Relaxed structures: Fm-3m LaS(100) on Fm-3m Ag(100)

1 cell of LaS(100) on 2 of Ag(100), with [01-1] along [001]; the film is strained by −1.6% and −1.6% in the plane and +0.7% along its normal. The learned potential PET-MAD placed the film on the substrate, for up to three pairs of terminations. DFT then relaxed up to 6 Å on each side of the interface, with the rest of the substrate held and the rest of the film rigid, and the same atoms of each slab alone.

The interface (12 Ag, 4 La and 4 S atoms), relaxed in r2SCAN+rVV10:
20
Lattice="2.8869 2.8869 0 -2.8869 2.8869 0 0 0 35.84" pbc="T T F"
Ag 1.441 1.445 6.84
Ag 1.441 4.332 6.84
Ag -0.002 2.887 8.847
Ag 2.885 2.887 8.847
Ag -1.443 1.445 10.893
Ag 1.444 1.445 10.893
Ag 0.001 0.001 12.915
Ag 0.002 2.888 12.915
Ag -1.441 1.444 14.923
Ag -1.442 4.331 14.935
Ag -2.885 2.887 16.957
Ag 0.003 2.888 16.957
La -1.446 4.321 19.69
S 1.441 4.321 20.159
S -1.446 4.321 22.806
La 1.44 4.321 23.013
La -1.446 4.32 25.881
S 1.439 4.32 25.873
La 1.438 4.321 28.696
S -1.448 4.322 28.952

The strained slab of Fm-3m LaS(100) alone (4 La and 4 S atoms), relaxed in r2SCAN+rVV10:
8
Lattice="2.8869 2.8869 0 -2.8869 2.8869 0 0 0 22.4" pbc="T T F"
S 1.438 4.32 6.681
La -1.449 4.32 6.957
S -1.447 4.319 9.76
La 1.439 4.319 9.75
La -1.446 4.317 12.667
S 1.439 4.317 12.659
La 1.438 4.318 15.482
S -1.448 4.318 15.738
